Relaxed structures from a DFT study of the etch step (*N)2(*NH)SiF + HF(g) + H2O(g) → (*N)(*NH)SiF2 + *NH + H2O(g) (HF breaking the Si-N back bond (to *N), with H2O as the proton's relay) on β-Si3N4(0001) with 6.0 NH2 and 6.0 NH per nm²

They can include metastable forms and reference structures, such as a clean host or a free molecule. Learned potentials proposed many of the starting structures, and made any amorphous part.

A slab (F2H46N68OSi45), relaxed in r2SCAN+rVV10 with the first 60 atoms held:
162
Lattice="13.1581 0 0 -6.5791 11.3953 0 0 0 25" pbc="T T F"
H 10.907 0.976 6
H 6.859 1.361 6
H 1.971 1.461 6
H 4.328 4.775 6
H 0.28 5.159 6
H 8.55 5.26 6
H -2.251 8.573 6
H 6.859 8.958 6
H 1.971 9.058 6
H 4.546 1.866 6.36
H -0.657 2.727 6.36
H 9.269 3.005 6.359
H -2.033 5.664 6.36
H 5.922 6.525 6.36
H 2.689 6.803 6.359
H 4.546 9.463 6.36
H -0.657 10.323 6.36
H -3.89 10.602 6.359
N 8.772 0 7.197
Si 10.487 0.212 7.197
Si 7.731 1.379 7.197
Si 1.52 2.207 7.197
N -0.203 2.392 7.197
N 4.609 2.426 7.197
N 8.752 2.779 7.197
N 2.193 3.798 7.197
Si 3.908 4.011 7.197
Si 1.152 5.177 7.197
Si 8.099 6.006 7.197
N -1.97 6.225 7.197
N 6.376 6.191 7.197
N 2.173 6.577 7.197
N -4.386 7.597 7.197
Si -2.672 7.809 7.197
Si 7.731 8.975 7.197
Si 1.52 9.804 7.197
N -0.203 9.989 7.197
N 4.609 10.023 7.197
N -4.406 10.375 7.197
N 4.386 0 8.649
N 10.985 1.02 8.649
N 1.97 1.372 8.649
N 6.783 1.406 8.649
Si 5.059 1.591 8.649
Si -1.152 2.42 8.649
Si 9.251 3.586 8.649
N -2.193 3.799 8.649
N 4.406 4.818 8.649
N 0.203 5.205 8.649
N 8.549 5.171 8.649
Si -1.52 5.389 8.649
Si 5.427 6.218 8.649
Si 2.672 7.384 8.649
N 4.386 7.597 8.649
N -2.173 8.617 8.649
N 1.97 8.969 8.649
N 6.782 9.003 8.649
Si 5.059 9.188 8.649
Si -1.152 10.017 8.649
Si -3.908 11.183 8.649
N 8.773 0.002 10.13
Si 10.494 0.2 10.104
Si 7.74 1.392 10.103
Si 1.507 2.214 10.088
N -0.219 2.39 10.099
N 4.617 2.414 10.096
N 8.763 2.794 10.098
N 2.191 3.802 10.123
Si 3.912 3.999 10.1
Si 1.157 5.192 10.101
Si 8.089 6.007 10.103
N -1.963 6.21 10.095
N 6.361 6.188 10.095
N 2.18 6.592 10.095
N -4.388 7.598 10.126
Si -2.666 7.798 10.105
Si 7.736 8.987 10.102
Si 1.505 9.807 10.101
N -0.219 9.991 10.094
N 4.615 10.008 10.094
N -4.403 10.392 10.095
N 1.971 1.388 11.537
N 10.997 0.996 11.563
N 6.796 1.42 11.557
Si 5.077 1.583 11.553
Si -1.16 2.402 11.565
Si 9.249 3.605 11.562
N 4.404 4.8 11.555
N 0.216 5.216 11.556
N 8.539 5.18 11.557
Si -1.506 5.39 11.561
Si 5.416 6.202 11.551
Si 2.664 7.402 11.555
N -2.173 8.601 11.555
N 1.954 8.976 11.554
N 6.79 9.018 11.556
Si 5.072 9.181 11.555
Si -1.167 10.001 11.556
Si -3.913 11.196 11.556
N 4.385 0 11.65
N -2.186 3.795 11.661
N 4.385 7.592 11.652
N 4.561 2.457 12.932
N 8.748 2.732 12.941
N 6.428 6.195 12.93
N -2.01 6.264 12.936
N 2.168 6.53 12.939
N -0.157 10.014 12.931
N 4.539 10.031 12.943
N -4.432 10.346 12.936
Si 10.476 0.225 13.028
Si 7.724 1.366 13.022
Si 1.545 2.241 12.96
N -0.143 2.396 12.955
Si 3.899 4.03 13.021
Si 1.135 5.173 13.023
Si 8.13 6.013 13.026
Si -2.676 7.84 13.039
Si 7.729 8.966 13.019
Si 1.531 9.809 13.016
N 8.77 0.001 13.181
N 2.192 3.809 13.167
N -4.387 7.607 13.17
H 9.494 2.701 13.635
H -0.481 3.076 13.637
H -2.396 5.635 13.637
H 2.913 6.503 13.632
H 4.031 9.405 13.572
H -0.528 10.639 13.642
H 4.322 1.832 13.693
H 6.017 6.764 13.661
H -3.727 10.365 13.671
F 2.046 1.426 14.264
N 10.919 1.121 14.434
N 6.73 1.31 14.438
N 4.339 4.908 14.442
N 0.146 5.08 14.429
N 8.68 5.21 14.443
N -2.244 8.727 14.435
N 2.099 8.978 14.423
H 5.848 9.387 14.415
N 6.787 9.015 14.476
H 11.902 1.276 14.599
H 6.162 2.119 14.639
H 8.384 4.268 14.641
H 5.324 5.028 14.628
H -0.514 5.822 14.609
H 1.763 8.037 14.572
H -1.271 8.898 14.63
H 6.867 8.245 15.124
H 10.463 0.808 15.281
H 7.222 1.01 15.269
H 3.847 4.615 15.276
H 0.616 4.785 15.273
H 8.77 5.775 15.275
H -2.785 8.579 15.281
H 2.049 9.519 15.275
H -5.666 10.262 15.506
H 1.82 0.107 15.706
O -5.177 10.786 16.199
H -4.34 9.639 16.669
F -3.915 8.78 16.883

A slab (F2H46N68OSi45), relaxed in r2SCAN+rVV10 with the first 60 atoms held:
162
Lattice="13.1581 0 0 -6.5791 11.3953 0 0 0 25" pbc="T T F"
H 10.907 0.976 6
H 6.859 1.361 6
H 1.971 1.461 6
H 4.328 4.775 6
H 0.28 5.159 6
H 8.55 5.26 6
H -2.251 8.573 6
H 6.859 8.958 6
H 1.971 9.058 6
H 4.546 1.866 6.36
H -0.657 2.727 6.36
H 9.269 3.005 6.359
H -2.033 5.664 6.36
H 5.922 6.525 6.36
H 2.689 6.803 6.359
H 4.546 9.463 6.36
H -0.657 10.323 6.36
H -3.89 10.602 6.359
N 8.772 0 7.197
Si 10.487 0.212 7.197
Si 7.731 1.379 7.197
Si 1.52 2.207 7.197
N -0.203 2.392 7.197
N 4.609 2.426 7.197
N 8.752 2.779 7.197
N 2.193 3.798 7.197
Si 3.908 4.011 7.197
Si 1.152 5.177 7.197
Si 8.099 6.006 7.197
N -1.97 6.225 7.197
N 6.376 6.191 7.197
N 2.173 6.577 7.197
N -4.386 7.597 7.197
Si -2.672 7.809 7.197
Si 7.731 8.975 7.197
Si 1.52 9.804 7.197
N -0.203 9.989 7.197
N 4.609 10.023 7.197
N -4.406 10.375 7.197
N 4.386 0 8.649
N 10.985 1.02 8.649
N 1.97 1.372 8.649
N 6.783 1.406 8.649
Si 5.059 1.591 8.649
Si -1.152 2.42 8.649
Si 9.251 3.586 8.649
N -2.193 3.799 8.649
N 4.406 4.818 8.649
N 0.203 5.205 8.649
N 8.549 5.171 8.649
Si -1.52 5.389 8.649
Si 5.427 6.218 8.649
Si 2.672 7.384 8.649
N 4.386 7.597 8.649
N -2.173 8.617 8.649
N 1.97 8.969 8.649
N 6.782 9.003 8.649
Si 5.059 9.188 8.649
Si -1.152 10.017 8.649
Si -3.908 11.183 8.649
N 8.77 0 10.126
Si 10.49 0.199 10.103
Si 7.739 1.391 10.101
Si 1.51 2.217 10.086
N -0.218 2.391 10.104
N 4.617 2.415 10.095
N 8.761 2.793 10.096
N 2.194 3.804 10.121
Si 3.915 4.001 10.101
Si 1.159 5.191 10.099
Si 8.085 6.006 10.102
N -1.96 6.21 10.096
N 6.359 6.187 10.095
N 2.179 6.593 10.097
N -4.386 7.595 10.125
Si -2.666 7.797 10.103
Si 7.737 8.983 10.102
Si 1.504 9.805 10.102
N -0.22 9.989 10.095
N 4.617 10.01 10.094
N -4.401 10.389 10.095
N 1.984 1.393 11.53
N 10.976 1.002 11.56
N 6.793 1.418 11.553
Si 5.074 1.584 11.552
Si -1.169 2.397 11.564
Si 9.245 3.604 11.559
N 4.406 4.802 11.557
N 0.215 5.206 11.553
N 8.535 5.178 11.556
Si -1.506 5.387 11.561
Si 5.418 6.207 11.56
Si 2.667 7.406 11.557
N -2.175 8.604 11.554
N 1.952 8.976 11.556
N 6.795 9.004 11.552
Si 5.078 9.184 11.556
Si -1.165 10.003 11.558
Si -3.913 11.195 11.555
N 4.385 0 11.653
N -2.19 3.795 11.664
N 4.385 7.596 11.651
N -0.143 2.36 12.945
N 4.562 2.46 12.933
N 8.742 2.73 12.939
N 6.423 6.211 12.942
N -2.015 6.263 12.934
N 2.164 6.537 12.942
N -0.158 10.006 12.938
N 4.573 10.054 12.935
N -4.448 10.354 12.934
Si 10.473 0.22 13.029
Si 7.72 1.363 13.016
Si 1.543 2.226 12.957
Si 3.899 4.033 13.024
Si 1.147 5.174 13.013
Si 8.121 6.015 13.02
Si -2.686 7.837 13.025
Si 7.716 8.972 13.025
Si 1.537 9.804 13.023
N 8.764 0 13.172
N 2.187 3.798 13.155
N -4.39 7.608 13.177
H 9.492 2.703 13.628
H -2.409 5.642 13.639
H 2.915 6.5 13.63
H 6.087 6.895 13.621
H 4.195 9.422 13.639
H -0.519 10.651 13.637
H 4.34 1.835 13.698
H -3.81 10.455 13.716
H -0.608 2.655 13.794
F 2.035 1.439 14.277
N 6.728 1.308 14.435
N 4.319 4.917 14.435
N 8.692 5.187 14.426
N -2.241 8.72 14.438
N 6.719 8.88 14.434
N 2.104 8.989 14.433
N 10.88 1.098 14.452
N 0.289 5.281 14.524
H 6.174 2.126 14.647
H 8.368 4.244 14.58
H 5.286 5.162 14.587
H -0.222 6.155 14.597
H 1.808 8.043 14.614
H -1.262 8.903 14.602
H 6.1 9.659 14.607
H -0.378 4.546 14.737
H 11.821 1.178 14.805
H 10.243 0.973 15.225
H 7.214 0.99 15.263
H 3.833 4.706 15.295
H 8.662 5.73 15.278
H -2.714 8.44 15.285
H 7.228 8.64 15.273
H 2.126 9.543 15.277
H 2.192 3.131 15.637
H 1.421 4.461 15.733
F -0.485 2.678 16.125
H 0.414 3.024 16.313
O 1.758 3.705 16.284

A slab (F2H46N68OSi45), relaxed in r2SCAN+rVV10 with the first 60 atoms held:
162
Lattice="13.1581 0 0 -6.5791 11.3953 0 0 0 25" pbc="T T F"
H 10.907 0.976 6
H 6.859 1.361 6
H 1.971 1.461 6
H 4.328 4.775 6
H 0.28 5.159 6
H 8.55 5.26 6
H -2.251 8.573 6
H 6.859 8.958 6
H 1.971 9.058 6
H 4.546 1.866 6.36
H -0.657 2.727 6.36
H 9.269 3.005 6.359
H -2.033 5.664 6.36
H 5.922 6.525 6.36
H 2.689 6.803 6.359
H 4.546 9.463 6.36
H -0.657 10.323 6.36
H -3.89 10.602 6.359
N 8.772 0 7.197
Si 10.487 0.212 7.197
Si 7.731 1.379 7.197
Si 1.52 2.207 7.197
N -0.203 2.392 7.197
N 4.609 2.426 7.197
N 8.752 2.779 7.197
N 2.193 3.798 7.197
Si 3.908 4.011 7.197
Si 1.152 5.177 7.197
Si 8.099 6.006 7.197
N -1.97 6.225 7.197
N 6.376 6.191 7.197
N 2.173 6.577 7.197
N -4.386 7.597 7.197
Si -2.672 7.809 7.197
Si 7.731 8.975 7.197
Si 1.52 9.804 7.197
N -0.203 9.989 7.197
N 4.609 10.023 7.197
N -4.406 10.375 7.197
N 4.386 0 8.649
N 10.985 1.02 8.649
N 1.97 1.372 8.649
N 6.783 1.406 8.649
Si 5.059 1.591 8.649
Si -1.152 2.42 8.649
Si 9.251 3.586 8.649
N -2.193 3.799 8.649
N 4.406 4.818 8.649
N 0.203 5.205 8.649
N 8.549 5.171 8.649
Si -1.52 5.389 8.649
Si 5.427 6.218 8.649
Si 2.672 7.384 8.649
N 4.386 7.597 8.649
N -2.173 8.617 8.649
N 1.97 8.969 8.649
N 6.782 9.003 8.649
Si 5.059 9.188 8.649
Si -1.152 10.017 8.649
Si -3.908 11.183 8.649
N 8.77 0 10.126
Si 10.49 0.199 10.103
Si 7.739 1.391 10.101
Si 1.51 2.217 10.086
N -0.218 2.391 10.104
N 4.617 2.415 10.095
N 8.761 2.793 10.096
N 2.194 3.804 10.121
Si 3.915 4.001 10.101
Si 1.159 5.192 10.099
Si 8.085 6.006 10.102
N -1.96 6.21 10.096
N 6.359 6.186 10.096
N 2.179 6.593 10.097
N -4.385 7.595 10.125
Si -2.666 7.797 10.103
Si 7.737 8.983 10.102
Si 1.504 9.806 10.102
N -0.22 9.989 10.095
N 4.617 10.01 10.095
N -4.401 10.389 10.095
N 1.984 1.393 11.53
N 10.976 1.003 11.56
N 6.793 1.418 11.554
Si 5.075 1.584 11.553
Si -1.169 2.398 11.564
Si 9.245 3.604 11.559
N 4.406 4.802 11.558
N 0.216 5.206 11.553
N 8.536 5.178 11.556
Si -1.506 5.388 11.561
Si 5.418 6.207 11.56
Si 2.667 7.406 11.557
N -2.175 8.605 11.554
N 1.952 8.976 11.556
N 6.795 9.004 11.552
Si 5.078 9.184 11.556
Si -1.165 10.003 11.558
Si -3.913 11.195 11.555
N 4.385 0 11.652
N -2.19 3.795 11.665
N 4.385 7.596 11.651
N -0.143 2.36 12.944
N 4.562 2.46 12.933
N 8.742 2.731 12.939
N 6.423 6.211 12.942
N -2.015 6.264 12.934
N 2.163 6.537 12.943
N -0.158 10.006 12.938
N 4.573 10.054 12.935
N -4.448 10.354 12.934
Si 10.473 0.22 13.029
Si 7.72 1.363 13.017
Si 1.543 2.225 12.956
Si 3.899 4.033 13.024
Si 1.146 5.173 13.014
Si 8.122 6.015 13.02
Si -2.686 7.838 13.025
Si 7.716 8.972 13.025
Si 1.537 9.804 13.023
N 8.764 0.001 13.172
N 2.187 3.798 13.157
N -4.39 7.608 13.176
H 9.491 2.704 13.628
H -2.41 5.642 13.638
H 2.913 6.501 13.632
H 6.087 6.895 13.621
H 4.195 9.422 13.639
H -0.519 10.65 13.638
H 4.339 1.834 13.698
H -3.81 10.456 13.716
H -0.609 2.654 13.794
F 2.035 1.438 14.276
N 6.728 1.308 14.436
N 4.32 4.917 14.435
N 8.693 5.188 14.426
N -2.241 8.72 14.438
N 6.72 8.882 14.434
N 2.104 8.989 14.433
N 10.88 1.099 14.452
N 0.286 5.278 14.523
H 6.174 2.126 14.647
H 8.37 4.245 14.582
H 5.288 5.16 14.585
H -0.235 6.146 14.593
H 1.805 8.044 14.614
H -1.263 8.902 14.604
H 6.101 9.661 14.608
H -0.376 4.537 14.736
H 11.822 1.175 14.805
H 10.244 0.972 15.225
H 7.214 0.99 15.263
H 3.837 4.703 15.296
H 8.665 5.732 15.277
H -2.716 8.442 15.284
H 7.23 8.643 15.274
H 2.127 9.543 15.277
H 2.192 3.136 15.628
H 1.421 4.462 15.737
F -0.48 2.668 16.133
H 0.418 3.017 16.317
O 1.762 3.705 16.282

A slab (F2H46N68OSi45), relaxed in r2SCAN+rVV10 with the first 60 atoms held:
162
Lattice="13.1581 0 0 -6.5791 11.3953 0 0 0 25" pbc="T T F"
H 10.907 0.976 6
H 6.859 1.361 6
H 1.971 1.461 6
H 4.328 4.775 6
H 0.28 5.159 6
H 8.55 5.26 6
H -2.251 8.573 6
H 6.859 8.958 6
H 1.971 9.058 6
H 4.546 1.866 6.36
H -0.657 2.727 6.36
H 9.269 3.005 6.359
H -2.033 5.664 6.36
H 5.922 6.525 6.36
H 2.689 6.803 6.359
H 4.546 9.463 6.36
H -0.657 10.323 6.36
H -3.89 10.602 6.359
N 8.772 0 7.197
Si 10.487 0.212 7.197
Si 7.731 1.379 7.197
Si 1.52 2.207 7.197
N -0.203 2.392 7.197
N 4.609 2.426 7.197
N 8.752 2.779 7.197
N 2.193 3.798 7.197
Si 3.908 4.011 7.197
Si 1.152 5.177 7.197
Si 8.099 6.006 7.197
N -1.97 6.225 7.197
N 6.376 6.191 7.197
N 2.173 6.577 7.197
N -4.386 7.597 7.197
Si -2.672 7.809 7.197
Si 7.731 8.975 7.197
Si 1.52 9.804 7.197
N -0.203 9.989 7.197
N 4.609 10.023 7.197
N -4.406 10.375 7.197
N 4.386 0 8.649
N 10.985 1.02 8.649
N 1.97 1.372 8.649
N 6.783 1.406 8.649
Si 5.059 1.591 8.649
Si -1.152 2.42 8.649
Si 9.251 3.586 8.649
N -2.193 3.799 8.649
N 4.406 4.818 8.649
N 0.203 5.205 8.649
N 8.549 5.171 8.649
Si -1.52 5.389 8.649
Si 5.427 6.218 8.649
Si 2.672 7.384 8.649
N 4.386 7.597 8.649
N -2.173 8.617 8.649
N 1.97 8.969 8.649
N 6.782 9.003 8.649
Si 5.059 9.188 8.649
Si -1.152 10.017 8.649
Si -3.908 11.183 8.649
N 8.77 0 10.128
Si 10.49 0.2 10.103
Si 7.738 1.391 10.102
Si 1.512 2.216 10.088
N -0.217 2.392 10.103
N 4.619 2.415 10.096
N 8.761 2.793 10.096
N 2.194 3.805 10.117
Si 3.915 4.001 10.102
Si 1.159 5.191 10.096
Si 8.084 6.005 10.102
N -1.962 6.21 10.095
N 6.359 6.185 10.097
N 2.178 6.594 10.097
N -4.385 7.594 10.126
Si -2.666 7.797 10.102
Si 7.738 8.983 10.102
Si 1.504 9.805 10.102
N -0.22 9.989 10.096
N 4.617 10.01 10.095
N -4.401 10.388 10.094
N 1.986 1.395 11.529
N 0.214 5.21 11.55
N 10.977 1.003 11.56
N 6.794 1.419 11.556
Si 5.074 1.585 11.556
Si -1.164 2.398 11.564
Si 9.247 3.603 11.558
N 4.405 4.8 11.56
N 8.535 5.176 11.556
Si -1.507 5.387 11.558
Si 5.416 6.203 11.561
Si 2.668 7.405 11.557
N -2.172 8.602 11.555
N 1.954 8.977 11.557
N 6.794 8.999 11.551
Si 5.078 9.181 11.555
Si -1.165 10.004 11.559
Si -3.914 11.197 11.553
N 4.385 0 11.653
N -2.188 3.794 11.664
N 4.385 7.595 11.651
N -0.139 2.357 12.942
N 4.562 2.458 12.938
N 8.748 2.729 12.94
N 6.419 6.204 12.945
N -2.021 6.259 12.934
N 2.165 6.535 12.942
N -0.156 10.01 12.938
N 4.574 10.052 12.935
N -4.448 10.346 12.925
Si 10.479 0.22 13.028
Si 7.722 1.364 13.019
Si 1.55 2.219 12.969
Si 3.895 4.03 13.03
Si 1.154 5.166 13.001
Si 8.117 6.011 13.02
Si -2.689 7.837 13.024
Si 7.715 8.968 13.023
Si 1.54 9.807 13.022
N 2.184 3.796 13.149
N 8.77 0.003 13.181
N 8.766 7.603 13.179
H 9.496 2.706 13.629
H -2.438 5.636 13.625
H 2.923 6.481 13.624
H 6.077 6.877 13.631
H 4.192 9.419 13.637
H -0.513 10.663 13.633
H 4.297 1.832 13.69
H -3.837 10.48 13.724
H -0.602 2.638 13.795
F 2.058 1.399 14.247
N 6.73 1.305 14.436
N 4.291 4.915 14.448
N 8.688 5.183 14.428
N -2.237 8.714 14.437
N 6.721 8.883 14.435
N 2.105 8.985 14.432
N 10.911 1.097 14.455
N 0.264 5.293 14.502
H -0.312 6.13 14.502
H 6.14 2.102 14.628
H 8.355 4.241 14.576
H 5.257 5.132 14.637
H 1.813 8.034 14.591
H -1.26 8.909 14.595
H 6.105 9.666 14.601
H -0.364 4.521 14.705
H 11.867 1.121 14.78
H 10.295 0.929 15.238
H 7.219 1.013 15.271
H 3.777 4.642 15.276
H 8.629 5.728 15.277
H -2.709 8.44 15.286
H 7.239 8.658 15.274
H 2.098 9.53 15.282
H 1.323 4.85 15.766
F -0.041 2.613 16.046
H 0.742 3.146 16.268
O 1.798 4.271 16.448
H 1.671 4.705 17.297

A slab (F2H44N68Si45), relaxed in r2SCAN+rVV10 with the first 60 atoms held:
159
Lattice="13.1581 0 0 -6.5791 11.3953 0 0 0 25" pbc="T T F"
H 10.907 0.976 6
H 6.859 1.361 6
H 1.971 1.461 6
H 4.328 4.775 6
H 0.28 5.159 6
H 8.55 5.26 6
H -2.251 8.573 6
H 6.859 8.958 6
H 1.971 9.058 6
H 4.546 1.866 6.36
H -0.657 2.727 6.36
H 9.269 3.005 6.359
H -2.033 5.664 6.36
H 5.922 6.525 6.36
H 2.689 6.803 6.359
H 4.546 9.463 6.36
H -0.657 10.323 6.36
H -3.89 10.602 6.359
N 8.772 0 7.197
Si 10.487 0.212 7.197
Si 7.731 1.379 7.197
Si 1.52 2.207 7.197
N -0.203 2.392 7.197
N 4.609 2.426 7.197
N 8.752 2.779 7.197
N 2.193 3.798 7.197
Si 3.908 4.011 7.197
Si 1.152 5.177 7.197
Si 8.099 6.006 7.197
N -1.97 6.225 7.197
N 6.376 6.191 7.197
N 2.173 6.577 7.197
N -4.386 7.597 7.197
Si -2.672 7.809 7.197
Si 7.731 8.975 7.197
Si 1.52 9.804 7.197
N -0.203 9.989 7.197
N 4.609 10.023 7.197
N -4.406 10.375 7.197
N 4.386 0 8.649
N 10.985 1.02 8.649
N 1.97 1.372 8.649
N 6.783 1.406 8.649
Si 5.059 1.591 8.649
Si -1.152 2.42 8.649
Si 9.251 3.586 8.649
N -2.193 3.799 8.649
N 4.406 4.818 8.649
N 0.203 5.205 8.649
N 8.549 5.171 8.649
Si -1.52 5.389 8.649
Si 5.427 6.218 8.649
Si 2.672 7.384 8.649
N 4.386 7.597 8.649
N -2.173 8.617 8.649
N 1.97 8.969 8.649
N 6.782 9.003 8.649
Si 5.059 9.188 8.649
Si -1.152 10.017 8.649
Si -3.908 11.183 8.649
N 8.775 0.009 10.133
Si 10.498 0.206 10.11
Si 7.738 1.396 10.101
Si 1.511 2.217 10.085
N -0.213 2.388 10.11
N 4.63 2.422 10.093
N 8.765 2.791 10.096
Si 3.913 4.003 10.108
Si 1.156 5.197 10.116
Si 8.081 5.994 10.106
N -1.96 6.207 10.094
N 6.353 6.166 10.101
N 2.181 6.595 10.09
N 8.771 7.583 10.128
Si -2.667 7.791 10.1
Si 7.739 8.972 10.099
Si 1.508 9.813 10.098
N -0.217 9.989 10.095
N 4.622 10.016 10.094
N -4.399 10.369 10.086
N 2.192 3.804 10.151
N 2.034 1.36 11.458
Si 5.076 1.581 11.547
Si 2.687 7.421 11.531
N 1.966 8.988 11.547
Si 5.089 9.183 11.549
Si -3.902 11.165 11.543
N 10.999 1 11.579
N 6.794 1.432 11.56
Si -1.133 2.398 11.581
Si 9.26 3.597 11.555
N -2.177 3.788 11.649
N 4.37 4.8 11.583
N 0.22 5.243 11.58
N 8.533 5.164 11.558
Si -1.505 5.384 11.559
Si 5.406 6.194 11.565
N 4.401 7.601 11.629
N -2.174 8.596 11.552
N 6.799 8.999 11.55
Si -1.16 9.994 11.558
N -2.181 11.386 11.659
H 2.622 1.977 12.01
N 4.461 2.449 12.9
N 8.762 2.716 12.936
N -2.058 6.248 12.92
N 6.417 6.199 12.941
N 2.212 6.561 12.905
N -0.153 9.99 12.937
N 4.572 10.039 12.938
N -4.429 10.317 12.919
Si 10.471 0.203 13.03
Si 7.723 1.359 13.019
Si 8.113 6 13.019
Si -2.701 7.832 13.02
Si 7.716 8.959 13.023
Si 1.539 9.792 13.022
N -0.258 2.389 13.077
Si 3.842 4.043 13.06
Si 1.115 5.286 13.076
N 8.758 7.591 13.184
N 2.184 11.389 13.182
N 2.119 3.876 13.343
H 4.19 1.809 13.638
H 9.486 2.724 13.648
H -2.472 5.618 13.605
H 2.913 6.592 13.64
H 6.078 6.872 13.628
H 4.183 9.398 13.628
H -0.522 10.624 13.642
H -3.816 10.456 13.714
H -1 2.56 13.758
Si 1.197 2.575 13.907
F 2.144 1.337 14.242
N 6.704 1.325 14.414
N 8.672 5.167 14.43
N -2.234 8.696 14.438
N 6.718 8.876 14.433
N 2.092 8.969 14.437
N 10.884 1.034 14.505
N 4.362 4.887 14.458
N 0.222 5.509 14.514
H -0.616 6.066 14.456
H 6.091 2.112 14.573
H 8.322 4.233 14.587
H 5.337 5.099 14.597
H 1.721 8.048 14.63
H -1.248 8.84 14.599
H 6.081 9.642 14.592
H 11.828 0.951 14.858
H 0.162 4.792 15.217
H 10.233 0.83 15.251
H 7.153 1.039 15.272
H 3.856 4.725 15.314
H 8.632 5.717 15.277
H -2.702 8.399 15.282
H 7.229 8.653 15.276
H 2.086 9.539 15.272
F 0.672 2.835 15.416
